Relaxed point defects in MoN2O8 (P21/c)

Each is one defect in a periodic cell, named by the atoms that it adds and removes. Nearby atoms may have rearranged, and its site needn't be the most stable one. Unless it was free, the lattice is the bulk crystal's, which may come from another functional.

Sb in place of one Mo atom (Mo7N16O64Sb, charge +1), loosely relaxed in r2SCAN+rVV10:
88
Lattice="8.2932 -5.1554 0.0301 8.2932 5.1554 0.0301 2.8191 0 13.5762" pbc="T T T"
O 11.208 -2.175 0.186
O 11.218 3.019 0.284
N 6.152 -3.249 0.519
N 6.225 1.562 0.531
O 7.303 -2.668 0.916
O 7.339 2.133 0.876
O 8.92 -0.171 1.212
O 6.075 0.439 1.2
O 14.158 0.909 1.324
O 8.275 4.655 1.929
Mo 7.898 0.609 2.267
O 11.551 -0.287 2.437
Sb 7.629 -3.923 2.526
O 3.14 -0.022 2.464
O 9.287 -2.675 2.634
O 9.316 2.203 2.562
O 12.968 -1.956 2.783
O 4.54 -1.693 2.885
N 12.438 -0.801 3.054
O 15.526 -0.616 3.13
N 4.02 -0.521 3.097
O 7.153 -0.739 3.174
O 6.775 1.89 3.538
N 9.783 1.73 3.673
O 6.429 -3.202 3.822
N 9.72 -3.114 3.83
O 9.202 0.6 3.973
O 13.008 -0.268 4.095
O 4.604 0.043 4.12
O 9.01 -4.099 4.244
O 10.621 2.264 4.339
O 10.64 -2.604 4.392
Mo 14.345 -1.936 4.445
Mo 5.863 -1.614 4.564
O 13.313 -2.67 5.52
O 7.821 3.055 5.585
O 4.785 -2.219 5.668
O 7.638 -1.861 5.675
O 14.915 -0.335 5.762
O 6.531 -0.042 5.806
N 15.97 -0.95 6.224
N 7.579 -0.687 6.255
O 2.712 0.442 6.523
O 11.023 0.429 6.612
O 16.694 -0.522 7.064
O 8.348 -0.267 7.052
N 3.468 0.853 7.353
N 11.784 0.867 7.424
O 4.522 0.227 7.768
O 12.882 0.292 7.795
O 11.638 -3.154 7.996
O 6.152 -2.566 8.027
O 6.188 2.489 7.989
O 11.619 1.999 8.06
Mo 5.14 1.834 9.111
O 8.825 -2.438 9.177
Mo 13.432 1.888 9.184
O 8.821 2.73 9.323
O 6.476 0.133 9.422
O 14.804 0.207 9.49
O 10.223 -0.763 9.566
O 10.196 4.429 9.691
N 9.685 -1.923 9.834
O 12.787 -1.917 9.954
N 9.668 3.267 9.976
O 12.75 3.255 10.03
O 3.926 0.669 10.443
O 12.207 0.665 10.436
N 7.004 0.625 10.494
N 15.309 0.7 10.571
O 6.479 1.785 10.783
O 10.21 -2.44 10.895
O 14.761 1.854 10.856
O 10.198 2.775 11.048
O 7.855 0.084 11.141
Mo 11.555 -0.741 11.239
O 16.154 0.172 11.235
Mo 11.558 4.456 11.335
O 13.361 -0.59 12.362
O 5.076 -0.542 12.441
O 10.5 -0.101 12.366
O 18.87 -0.003 12.532
O 12.168 -2.35 12.586
O 12.189 2.839 12.667
N 13.245 -1.744 12.968
N 13.256 3.45 13.063
O 8.347 -2.856 13.169
O 8.267 1.992 13.317

Sb in place of one Mo atom (Mo7N16O64Sb, charge +3), loosely relaxed in r2SCAN+rVV10:
88
Lattice="8.2932 -5.1554 0.0301 8.2932 5.1554 0.0301 2.8191 0 13.5762" pbc="T T T"
O 11.237 -2.099 0.201
N 6.106 -3.167 0.434
O 11.158 2.911 0.353
N 6.191 1.569 0.555
O 7.221 -2.517 0.826
O 7.286 2.169 0.922
O 8.93 -0.096 1.204
O 6.074 0.431 1.2
O 14.212 0.938 1.222
O 8.239 4.724 1.784
Mo 7.89 0.625 2.28
Sb 7.605 -3.783 2.41
O 11.603 -0.253 2.429
O 3.151 -0.045 2.446
O 9.322 -2.649 2.49
O 9.236 2.281 2.615
O 12.984 -1.956 2.787
O 4.555 -1.711 2.866
O 15.594 -0.614 2.872
N 12.47 -0.786 3.051
N 4.025 -0.544 3.084
O 7.188 -0.776 3.154
O 6.71 1.857 3.577
N 9.742 -3.148 3.676
N 9.755 1.781 3.694
O 6.41 -3.243 3.777
O 8.992 -4.132 4.046
O 9.215 0.625 3.967
O 13.049 -0.272 4.101
O 4.596 0.011 4.122
O 10.667 -2.694 4.263
O 10.599 2.315 4.35
Mo 14.278 -1.992 4.504
Mo 5.854 -1.635 4.553
O 13.26 -2.717 5.581
O 7.647 -1.914 5.625
O 7.798 2.998 5.576
O 14.974 -0.336 5.654
O 13.104 2.872 5.688
O 6.55 -0.091 5.796
N 16.002 -0.976 6.163
N 7.607 -0.746 6.22
O 2.734 0.422 6.549
O 11.066 0.468 6.584
O 16.729 -0.542 6.993
O 8.39 -0.339 7.008
N 3.485 0.832 7.378
N 11.819 0.906 7.397
O 4.554 0.212 7.785
O 12.936 0.336 7.754
O 11.654 -3.182 8.033
O 6.197 2.534 8.024
O 6.17 -2.478 8.066
O 11.65 2.02 8.058
Mo 5.173 1.799 9.111
O 8.843 -2.497 9.237
Mo 13.468 1.876 9.165
O 6.519 0.131 9.412
O 14.834 0.224 9.446
O 8.813 2.746 9.38
O 10.24 -0.813 9.579
O 10.203 4.432 9.764
N 9.694 -1.958 9.882
O 12.777 -1.984 10.018
N 9.654 3.277 10.038
O 12.734 3.206 10.102
O 12.223 0.628 10.375
O 3.976 0.588 10.461
N 7.027 0.608 10.506
N 15.318 0.686 10.558
O 6.485 1.755 10.805
O 14.754 1.826 10.859
O 10.207 -2.434 10.974
O 10.171 2.785 11.125
O 7.87 0.061 11.154
O 16.15 0.143 11.221
Mo 11.55 -0.75 11.264
Mo 11.551 4.411 11.41
O 10.511 -0.025 12.348
O 13.369 -0.547 12.352
O 5.082 -0.623 12.511
O 12.175 -2.301 12.639
O 18.936 0.054 12.604
O 12.15 2.784 12.697
N 13.266 -1.683 12.989
O 8.247 -2.803 13.116
N 13.231 3.372 13.119
O 8.231 1.989 13.339

Sb in place of one Mo atom (Mo7N16O64Sb, atomic moments summing to 0.8 μB), loosely relaxed in r2SCAN+rVV10:
88
Lattice="8.2932 -5.1554 0.0301 8.2932 5.1554 0.0301 2.8191 0 13.5762" pbc="T T T"
O 11.177 -2.139 0.243
O 11.127 3.063 0.285
N 6.168 -3.363 0.556
N 6.203 1.63 0.595
O 7.272 -2.774 0.979
O 7.283 2.234 0.974
O 0.67 0.006 1.217
O 6.07 0.493 1.236
O 14.245 0.685 1.229
O 8.905 -0.013 1.258
Mo 7.865 0.674 2.369
Sb 7.744 -4.248 2.459
O 11.504 -0.215 2.45
O 3.294 -0.063 2.463
O 9.227 -2.705 2.669
O 9.253 2.336 2.654
O 12.929 -1.873 2.809
O 4.646 -1.775 2.837
N 12.398 -0.716 3.08
N 4.129 -0.609 3.118
O 7.2 -0.728 3.215
O 15.489 -0.741 3.196
O 6.676 1.845 3.631
O 6.585 -3.273 3.699
N 9.76 1.851 3.738
N 9.745 -3.184 3.782
O 9.208 0.706 4.038
O 9.19 -4.297 4.135
O 12.955 -0.168 4.106
O 4.656 -0.119 4.199
O 10.617 -2.624 4.383
Mo 14.363 -1.842 4.428
O 10.615 2.384 4.386
Mo 5.965 -1.789 4.52
O 13.276 -2.423 5.575
O 7.755 -2.016 5.638
O 13.199 2.704 5.644
O 7.819 3.1 5.612
O 14.955 -0.264 5.834
O 6.578 -0.238 5.854
N 7.645 -0.865 6.256
N 15.992 -0.908 6.258
O 2.709 0.51 6.501
O 11.016 0.415 6.592
O 8.415 -0.453 7.063
O 16.747 -0.51 7.097
N 3.47 0.914 7.327
N 11.778 0.847 7.402
O 4.535 0.289 7.723
O 12.861 0.258 7.793
O 11.634 -3.106 7.997
O 6.183 -2.611 8.028
O 11.629 1.992 8.026
O 6.197 2.542 8.029
Mo 5.127 1.858 9.107
O 8.827 -2.474 9.231
Mo 13.427 1.859 9.159
O 8.823 2.655 9.245
O 6.469 0.154 9.415
O 14.781 0.166 9.483
O 10.203 -0.777 9.597
O 10.19 4.365 9.592
N 9.675 -1.936 9.884
N 9.664 3.209 9.893
O 12.761 -1.916 9.987
O 12.751 3.237 9.993
O 3.897 0.658 10.386
O 12.2 0.661 10.442
N 6.981 0.63 10.502
N 15.288 0.658 10.563
O 6.45 1.785 10.8
O 14.749 1.814 10.847
O 10.196 -2.428 10.958
O 10.182 2.735 10.979
O 7.823 0.082 11.154
O 16.133 0.124 11.224
Mo 11.54 -0.728 11.276
Mo 11.521 4.443 11.271
O 13.338 -0.564 12.403
O 5.012 -0.527 12.397
O 10.484 -0.059 12.381
O 18.751 -0.019 12.383
O 12.143 -2.325 12.634
O 12.119 2.86 12.64
N 13.219 -1.715 13.021
N 13.181 3.479 13.045
O 8.291 -2.911 13.275
O 8.253 2.045 13.361

Sb in place of one Mo atom (Mo7N16O64Sb, charge +2, atomic moments summing to 0.8 μB), loosely relaxed in r2SCAN+rVV10:
88
Lattice="8.2932 -5.1554 0.0301 8.2932 5.1554 0.0301 2.8191 0 13.5762" pbc="T T T"
O 11.222 -2.157 0.193
O 11.257 2.949 0.28
N 6.174 -3.19 0.418
N 6.2 1.569 0.539
O 7.289 -2.515 0.798
O 7.3 2.155 0.927
O 8.923 -0.124 1.225
O 6.067 0.431 1.191
O 14.25 0.972 1.279
O 8.287 4.825 1.875
Mo 7.866 0.596 2.275
Sb 7.6 -3.644 2.476
O 11.605 -0.273 2.451
O 3.103 -0.058 2.455
O 9.366 -2.594 2.567
O 9.226 2.242 2.622
O 13.006 -1.963 2.8
O 4.513 -1.716 2.895
O 15.66 -0.567 2.901
O 7.148 -0.824 3.133
N 12.475 -0.802 3.072
N 3.988 -0.545 3.089
O 6.71 1.849 3.601
N 9.734 1.734 3.705
O 6.376 -3.242 3.843
N 9.752 -3.094 3.767
O 9.181 0.581 3.97
O 8.966 -4.05 4.131
O 13.04 -0.294 4.132
O 4.569 0.046 4.103
O 10.682 -2.657 4.357
O 10.577 2.26 4.367
Mo 14.257 -2.02 4.549
Mo 5.817 -1.582 4.588
O 13.226 -2.774 5.592
O 7.785 2.988 5.588
O 7.602 -1.866 5.667
O 14.926 -0.369 5.713
O 13.042 2.925 5.698
O 6.502 -0.036 5.802
N 15.97 -0.997 6.208
N 7.556 -0.69 6.252
O 2.711 0.398 6.563
O 11.019 0.426 6.621
O 16.695 -0.566 7.037
O 8.326 -0.27 7.039
N 3.465 0.812 7.398
N 11.782 0.868 7.43
O 4.524 0.193 7.805
O 12.888 0.3 7.785
O 11.628 -3.196 8.036
O 6.125 -2.542 8.024
O 6.173 2.471 7.985
O 11.609 1.995 8.07
Mo 5.151 1.822 9.135
O 8.83 -2.438 9.172
Mo 13.429 1.892 9.192
O 6.496 0.129 9.441
O 8.829 2.755 9.355
O 14.815 0.218 9.47
O 10.231 -0.766 9.563
O 10.209 4.448 9.741
N 9.689 -1.925 9.831
O 12.801 -1.922 9.964
N 9.674 3.284 10.015
O 12.749 3.255 10.052
O 12.207 0.664 10.432
N 7.026 0.626 10.511
O 3.946 0.667 10.488
N 15.316 0.701 10.558
O 6.493 1.786 10.796
O 10.213 -2.441 10.894
O 14.768 1.853 10.85
O 10.198 2.785 11.088
Mo 11.562 -0.742 11.233
O 7.88 0.093 11.158
O 16.158 0.168 11.223
Mo 11.582 4.446 11.368
O 5.129 -0.603 12.443
O 13.377 -0.585 12.358
O 10.522 -0.1 12.374
O 12.184 -2.348 12.596
O 18.952 -0.015 12.622
O 12.205 2.803 12.697
N 13.26 -1.732 12.967
O 8.346 -2.881 13.063
N 13.29 3.395 13.065
O 8.255 2 13.322

Nb in place of one Mo atom (Mo7N16NbO64, charge -1), loosely relaxed in r2SCAN+rVV10:
88
Lattice="8.2932 -5.1554 0.0301 8.2932 5.1554 0.0301 2.8191 0 13.5762" pbc="T T T"
O 11.167 -2.127 0.259
O 11.125 3.07 0.292
N 6.164 -3.418 0.55
N 6.195 1.677 0.61
O 7.246 -2.806 0.918
O 7.257 2.293 1.003
O 0.675 -0.097 1.113
O 8.897 0.059 1.246
O 6.06 0.533 1.231
O 14.31 0.596 1.177
Nb 7.933 -4.425 2.267
O 11.516 -0.173 2.444
O 3.285 -0.076 2.416
Mo 7.849 0.692 2.389
O 9.287 -2.711 2.661
O 9.224 2.383 2.698
O 4.631 -1.79 2.817
O 12.926 -1.838 2.815
N 12.387 -0.685 3.098
N 4.112 -0.621 3.093
O 7.208 -0.716 3.197
O 15.441 -0.706 3.276
O 6.649 1.842 3.642
O 6.58 -3.247 3.695
N 9.772 -3.202 3.757
N 9.738 1.881 3.767
O 9.269 -4.361 4.046
O 9.199 0.725 4.054
O 12.905 -0.162 4.15
O 4.616 -0.133 4.174
O 10.592 -2.632 4.431
Mo 14.351 -1.832 4.431
O 10.596 2.406 4.422
Mo 5.951 -1.868 4.501
O 13.279 -2.393 5.617
O 7.76 -2.005 5.638
O 7.819 3.12 5.617
O 13.191 2.651 5.666
O 14.933 -0.261 5.893
O 6.577 -0.232 5.854
N 7.636 -0.853 6.247
N 15.983 -0.897 6.276
O 2.714 0.492 6.525
O 11.007 0.423 6.586
O 16.755 -0.501 7.106
O 8.412 -0.435 7.059
N 3.478 0.906 7.339
N 11.77 0.85 7.395
O 4.548 0.291 7.738
O 12.847 0.251 7.795
O 11.64 -3.109 8.006
O 6.2 -2.626 8.039
O 11.63 1.996 8.021
O 6.212 2.542 8.049
Mo 13.421 1.848 9.149
Mo 5.128 1.862 9.114
O 8.831 -2.475 9.239
O 8.835 2.66 9.246
O 6.477 0.158 9.428
O 14.77 0.149 9.474
O 10.207 -0.777 9.604
O 10.209 4.364 9.589
N 9.68 -1.935 9.892
N 9.681 3.211 9.892
O 12.756 -1.913 9.99
O 12.752 3.232 9.978
O 3.918 0.658 10.392
O 12.204 0.66 10.448
N 6.991 0.645 10.508
N 15.284 0.643 10.551
O 6.459 1.798 10.803
O 14.75 1.8 10.836
O 10.198 -2.427 10.968
O 10.197 2.734 10.976
O 7.84 0.103 11.159
O 16.131 0.106 11.206
Mo 11.544 -0.726 11.287
Mo 11.54 4.44 11.28
O 13.332 -0.552 12.415
O 5.042 -0.549 12.359
O 10.474 -0.047 12.371
O 18.748 -0.017 12.36
O 12.141 -2.316 12.637
O 12.118 2.868 12.646
N 13.212 -1.705 13.035
N 13.19 3.479 13.045
O 8.209 -2.969 13.322
O 8.249 2.089 13.363

Nb in place of one Mo atom (Mo7N16NbO64, charge +1), loosely relaxed in r2SCAN+rVV10:
88
Lattice="8.2932 -5.1554 0.0301 8.2932 5.1554 0.0301 2.8191 0 13.5762" pbc="T T T"
O 11.241 -2.142 0.199
O 11.218 2.935 0.279
N 6.177 -3.144 0.427
N 6.227 1.573 0.539
O 7.304 -2.566 0.837
O 7.34 2.141 0.886
O 8.915 -0.145 1.243
O 6.069 0.457 1.217
O 14.21 0.977 1.194
O 8.12 4.589 2.011
Mo 7.885 0.611 2.301
Nb 7.677 -3.896 2.427
O 11.59 -0.195 2.443
O 3.168 -0.097 2.428
O 9.351 -2.605 2.555
O 9.317 2.216 2.608
O 12.974 -1.891 2.791
O 4.555 -1.771 2.866
N 12.438 -0.742 3.084
N 4.034 -0.598 3.08
O 15.459 -0.539 3.144
O 7.144 -0.745 3.186
O 6.756 1.929 3.544
N 9.794 -3.071 3.718
N 9.772 1.735 3.719
O 6.476 -3.253 3.789
O 9.177 0.609 4.013
O 9.12 -4.104 4.084
O 4.593 -0.033 4.113
O 12.958 -0.26 4.174
O 10.685 -2.565 4.328
O 10.611 2.259 4.392
Mo 14.301 -1.935 4.489
Mo 5.865 -1.694 4.561
O 13.284 -2.708 5.545
O 7.804 3.08 5.585
O 7.65 -1.934 5.664
O 13.081 2.858 5.695
O 14.869 -0.335 5.807
O 6.521 -0.121 5.82
N 15.948 -0.931 6.235
N 7.575 -0.764 6.255
O 2.717 0.438 6.55
O 10.998 0.406 6.651
O 16.687 -0.492 7.057
O 8.344 -0.348 7.053
N 3.473 0.846 7.381
N 11.767 0.852 7.449
O 4.528 0.22 7.795
O 12.869 0.278 7.813
O 11.643 -3.161 8.027
O 6.155 -2.582 8.027
O 6.198 2.486 7.999
O 11.611 1.99 8.076
Mo 5.155 1.832 9.127
O 8.84 -2.459 9.203
Mo 13.433 1.879 9.185
O 8.82 2.774 9.322
O 6.494 0.132 9.438
O 14.807 0.2 9.498
O 10.229 -0.775 9.585
O 10.208 4.457 9.714
N 9.7 -1.939 9.855
O 12.8 -1.918 9.971
N 9.672 3.294 9.982
O 12.755 3.254 10.028
O 12.209 0.664 10.446
N 7.024 0.628 10.508
O 3.958 0.666 10.476
N 15.313 0.699 10.576
O 6.498 1.789 10.794
O 10.236 -2.454 10.912
O 14.762 1.852 10.857
O 10.198 2.782 11.045
O 7.876 0.09 11.155
O 16.162 0.177 11.24
Mo 11.567 -0.744 11.257
Mo 11.58 4.446 11.348
O 5.11 -0.602 12.448
O 13.375 -0.567 12.376
O 10.511 -0.104 12.379
O 12.204 -2.345 12.602
O 18.925 -0.023 12.578
O 12.194 2.794 12.65
N 13.273 -1.722 12.981
O 8.344 -2.743 13.099
N 13.268 3.385 13.056
O 8.277 2 13.316

Nb in place of one Mo atom (Mo7N16NbO64, charge +3, atomic moments summing to 1.7 μB), loosely relaxed in r2SCAN+rVV10:
88
Lattice="8.2932 -5.1554 0.0301 8.2932 5.1554 0.0301 2.8191 0 13.5762" pbc="T T T"
O 11.229 -2.067 0.246
N 6.144 -3.046 0.349
O 11.163 2.795 0.324
N 6.16 1.583 0.57
O 7.189 -2.368 0.817
O 7.254 2.186 0.94
O 14.284 1.013 1.079
O 8.895 -0.06 1.239
O 6.042 0.449 1.224
O 8.138 4.617 1.866
Mo 7.849 0.654 2.309
Nb 7.61 -3.7 2.374
O 3.171 -0.119 2.395
O 9.318 -2.483 2.524
O 11.636 -0.133 2.454
O 9.22 2.284 2.665
O 12.987 -1.862 2.812
O 4.563 -1.774 2.884
O 15.518 -0.543 2.866
N 12.465 -0.699 3.099
N 4.021 -0.603 3.07
O 7.132 -0.744 3.183
N 9.803 -3.084 3.609
O 6.668 1.903 3.597
N 9.725 1.767 3.744
O 6.488 -3.247 3.751
O 9.127 -4.159 3.867
O 9.163 0.619 4.005
O 4.556 -0.025 4.118
O 10.71 -2.664 4.246
O 12.996 -0.235 4.196
O 10.575 2.282 4.407
Mo 14.226 -1.97 4.56
Mo 5.847 -1.62 4.566
O 13.214 -2.731 5.615
O 7.624 -1.93 5.645
O 7.769 3.02 5.588
O 14.935 -0.325 5.716
O 13.101 2.841 5.682
O 6.518 -0.106 5.829
N 15.982 -0.962 6.193
N 7.581 -0.761 6.246
O 11.079 0.337 6.584
O 2.727 0.408 6.611
O 16.727 -0.529 7.006
O 8.366 -0.357 7.029
N 3.484 0.816 7.439
N 11.838 0.794 7.372
O 12.976 0.232 7.723
O 4.561 0.204 7.829
O 11.682 1.911 8.026
O 6.199 2.49 8.035
O 11.65 -3.203 8.106
O 6.121 -2.481 8.085
Mo 13.489 1.724 9.124
O 8.871 -2.448 9.226
Mo 5.181 1.801 9.162
O 14.88 0.158 9.414
O 8.833 2.772 9.377
O 6.525 0.118 9.456
O 10.273 -0.766 9.58
O 10.206 4.462 9.802
N 9.727 -1.916 9.867
O 12.807 -1.955 10.031
O 12.682 3.111 10.111
N 9.661 3.301 10.053
O 12.266 0.686 10.397
O 4.027 0.535 10.512
N 7.049 0.605 10.538
N 15.357 0.644 10.535
O 6.514 1.761 10.827
O 14.785 1.782 10.803
O 10.254 -2.408 10.95
O 10.164 2.799 11.144
O 7.898 0.063 11.183
O 16.177 0.108 11.21
Mo 11.588 -0.742 11.261
Mo 11.539 4.435 11.469
O 13.384 -0.526 12.371
O 10.543 -0.043 12.35
O 5.093 -0.686 12.54
O 12.181 -2.271 12.66
O 18.945 0.093 12.654
O 12.118 2.753 12.715
O 8.289 -2.695 13.025
N 13.271 -1.656 13.019
N 13.226 3.298 13.124
O 8.204 1.999 13.35

Nb in place of one Mo atom (Mo7N16NbO64, atomic moments summing to 0.8 μB), loosely relaxed in r2SCAN+rVV10:
88
Lattice="8.2932 -5.1554 0.0301 8.2932 5.1554 0.0301 2.8191 0 13.5762" pbc="T T T"
O 11.207 -2.108 0.241
O 11.129 3.037 0.275
N 6.192 -3.355 0.512
N 6.222 1.656 0.584
O 7.302 -2.749 0.853
O 7.306 2.256 0.963
O 0.622 -0.174 1.195
O 6.083 0.519 1.224
O 14.341 0.683 1.188
O 8.931 -0.028 1.259
Nb 7.954 -4.279 2.232
Mo 7.88 0.678 2.349
O 3.299 -0.088 2.42
O 11.549 -0.14 2.499
O 9.348 -2.658 2.596
O 9.239 2.366 2.655
O 4.646 -1.806 2.807
O 12.907 -1.855 2.856
N 12.39 -0.696 3.145
N 4.129 -0.639 3.085
O 7.203 -0.693 3.198
O 15.441 -0.626 3.292
O 6.686 1.95 3.599
O 6.598 -3.288 3.687
N 9.792 -3.135 3.728
N 9.736 1.888 3.748
O 9.245 -4.27 4.019
O 9.194 0.737 4.042
O 4.641 -0.155 4.168
O 12.915 -0.217 4.229
O 10.601 -2.575 4.414
O 10.575 2.431 4.408
Mo 5.962 -1.885 4.5
Mo 14.246 -1.905 4.542
O 13.214 -2.641 5.621
O 7.761 -2.033 5.624
O 13.185 2.636 5.643
O 7.751 3.083 5.658
O 6.573 -0.266 5.849
O 14.845 -0.312 5.877
N 7.641 -0.882 6.243
N 15.92 -0.919 6.29
O 11.001 0.426 6.588
O 2.682 0.471 6.557
O 8.414 -0.466 7.051
O 16.68 -0.481 7.095
N 3.454 0.882 7.369
N 11.764 0.853 7.4
O 4.524 0.264 7.755
O 12.841 0.251 7.793
O 11.622 -3.13 8.029
O 6.185 -2.629 8.024
O 11.623 1.997 8.023
O 6.182 2.523 8.028
Mo 5.124 1.843 9.125
O 8.832 -2.479 9.249
Mo 13.422 1.85 9.153
O 8.827 2.667 9.231
O 6.475 0.147 9.429
O 14.777 0.156 9.474
O 10.208 -0.781 9.607
O 10.2 4.369 9.588
N 9.681 -1.939 9.9
N 9.672 3.213 9.882
O 12.768 -1.922 9.992
O 12.757 3.235 9.979
O 3.905 0.653 10.401
O 12.198 0.659 10.437
N 6.991 0.631 10.51
N 15.287 0.651 10.553
O 6.46 1.788 10.805
O 14.749 1.807 10.837
O 10.203 -2.429 10.975
O 10.187 2.727 10.963
O 7.837 0.088 11.162
O 16.135 0.118 11.211
Mo 11.55 -0.728 11.279
Mo 11.531 4.428 11.274
O 5.022 -0.55 12.387
O 13.352 -0.542 12.4
O 10.498 -0.057 12.388
O 18.755 -0.04 12.383
O 12.176 -2.316 12.632
O 12.127 2.836 12.622
N 13.244 -1.693 13.016
N 13.188 3.455 13.035
O 8.238 -2.927 13.286
O 8.273 2.074 13.351

Ge in place of one N atom (GeMo8N15O64, charge -1), loosely relaxed in r2SCAN+rVV10:
88
Lattice="8.2932 -5.1554 0.0301 8.2932 5.1554 0.0301 2.8191 0 13.5762" pbc="T T T"
O 11.342 -1.736 0.12
O 11.25 3.026 0.252
N 6.252 -3.532 0.538
N 6.186 1.643 0.596
O 7.336 -2.921 0.907
O 7.258 2.275 0.958
O 8.96 0.049 1.243
O 14.407 0.503 1.233
O 0.711 -0.009 1.269
O 6.095 0.503 1.25
Mo 7.901 -4.458 2.327
Mo 7.894 0.727 2.336
O 3.325 -0.058 2.441
O 11.59 -0.088 2.481
O 9.25 -2.747 2.617
O 9.217 2.449 2.606
O 4.697 -1.765 2.771
O 12.964 -1.792 2.828
N 4.173 -0.613 3.081
N 12.441 -0.635 3.125
O 7.272 -0.658 3.206
O 15.524 -0.665 3.229
O 6.68 -3.232 3.593
O 6.679 1.921 3.636
N 9.745 -3.204 3.719
N 9.754 1.989 3.687
O 9.213 -4.352 4.032
O 9.247 0.83 4.003
O 12.966 -0.151 4.201
O 4.695 -0.143 4.166
O 10.599 2.558 4.32
O 10.578 -2.642 4.374
Mo 6.024 -1.861 4.461
Mo 14.304 -1.859 4.515
O 13.222 2.602 5.538
O 13.218 -2.547 5.578
O 7.782 -2.094 5.626
O 7.777 3.115 5.644
O 6.618 -0.315 5.864
O 14.882 -0.274 5.882
N 7.662 -0.962 6.279
N 15.942 -0.891 6.301
O 2.684 0.431 6.507
O 10.888 0.66 6.549
O 8.414 -0.586 7.123
O 16.7 -0.479 7.12
N 3.435 0.855 7.337
N 11.702 1.043 7.35
O 4.513 0.265 7.728
O 12.76 0.379 7.678
O 11.562 -3.167 8
O 6.142 -2.513 8.012
O 11.627 2.156 7.999
O 6.111 2.516 8.011
Mo 5.055 1.861 9.136
Mo 13.504 1.836 9.171
O 14.537 0.165 9.346
O 8.717 2.769 9.347
O 8.759 -2.797 9.432
O 6.47 0.204 9.434
O 10.024 -0.988 9.619
O 10.135 4.434 9.681
N 9.594 -2.158 10.018
O 12.672 -1.888 9.965
O 12.66 3.236 10.013
N 9.602 3.282 9.977
O 11.9 0.693 10.274
O 3.914 0.677 10.387
N 6.966 0.708 10.512
O 6.393 1.846 10.805
Ge 15.294 0.443 10.935
O 14.526 2.043 10.92
O 10.163 2.755 11.006
O 10.184 -2.532 11.095
Mo 11.441 -0.69 11.183
O 7.833 0.201 11.166
Mo 11.6 4.386 11.241
O 16.358 -0.503 11.783
O 13.312 -0.338 12.189
O 5.13 -0.596 12.343
O 10.438 -0.064 12.372
O 18.955 -0.117 12.507
O 12.265 -2.151 12.65
O 12.209 2.822 12.668
N 13.307 -1.455 12.913
N 13.289 3.433 13.012
O 8.302 -3.121 13.303
O 8.21 2.029 13.378

Ge in place of one N atom (GeMo8N15O64, charge +1, atomic moments summing to 1.7 μB), loosely relaxed in r2SCAN+rVV10:
88
Lattice="8.2932 -5.1554 0.0301 8.2932 5.1554 0.0301 2.8191 0 13.5762" pbc="T T T"
O 10.842 -2.175 0.107
O 11.337 3.183 0.332
N 6.12 1.827 0.496
N 6.579 -3.016 0.682
O 7.192 2.461 0.838
O 8.878 0.199 1.071
O 6.035 0.685 1.125
O 7.663 -2.518 1.166
O 0.765 0.257 1.283
O 14.607 0.98 1.256
Mo 7.871 0.886 2.215
O 3.322 0.037 2.355
O 9.217 2.598 2.446
Mo 8.056 -4.227 2.47
O 11.601 0.109 2.571
O 4.736 -1.627 2.739
O 12.976 -1.603 2.845
O 9.439 -2.593 2.898
N 4.179 -0.479 3.015
O 7.245 -0.478 3.106
O 15.587 -0.46 3.24
N 12.465 -0.449 3.185
O 6.688 2.101 3.517
N 9.747 2.139 3.534
O 6.754 -3.045 3.673
O 9.226 0.985 3.853
N 9.894 -3.138 3.976
O 4.677 0.034 4.091
O 9.316 -4.294 4.189
O 10.592 2.7 4.171
O 13.024 0.005 4.257
Mo 6.037 -1.649 4.444
Mo 14.358 -1.714 4.473
O 10.724 -2.649 4.686
O 4.93 -2.321 5.494
O 13.358 -2.438 5.597
O 7.8 -1.77 5.636
O 7.867 3.182 5.569
O 6.569 -0.028 5.785
O 14.986 -0.216 5.947
N 7.625 -0.625 6.242
N 16.011 -0.903 6.334
O 10.807 0.673 6.305
O 2.618 0.393 6.546
O 8.335 -0.193 7.098
N 11.595 1.011 7.129
O 16.72 -0.612 7.255
N 3.438 0.76 7.319
O 12.672 0.357 7.447
O 4.481 0.074 7.69
O 6.035 -2.49 7.899
O 11.483 2.107 7.853
O 11.722 -3.234 7.975
O 6.367 2.117 8.023
O 8.755 -2.889 8.841
Mo 13.291 1.816 8.911
Mo 5.185 1.55 9.045
O 9.978 -1.085 9.26
O 6.432 -0.183 9.39
N 9.546 -2.299 9.511
O 8.892 2.326 9.531
O 14.424 0.584 9.68
O 10.209 4.095 9.727
O 13.033 -2.01 9.885
O 11.811 0.461 10.073
N 9.741 2.944 10.116
O 12.783 2.978 10.132
O 3.923 0.486 10.333
N 6.929 0.263 10.496
O 10.117 -2.761 10.579
Ge 14.774 -0.946 10.553
O 6.42 1.43 10.791
Mo 11.25 -0.926 10.926
O 7.729 -0.314 11.17
O 10.296 2.561 11.216
Mo 11.598 4.307 11.355
O 13.08 -0.695 12.113
O 10.265 -0.265 12.084
O 11.897 -2.474 12.393
O 5.088 -0.511 12.401
O 18.808 -0.095 12.4
O 15.599 0.624 12.387
N 12.917 -1.841 12.816
O 12.259 2.865 12.819
N 13.329 3.531 13.127
O 8.126 2.226 13.287
O 8.722 -2.483 13.424
O 15.116 0.491 13.504
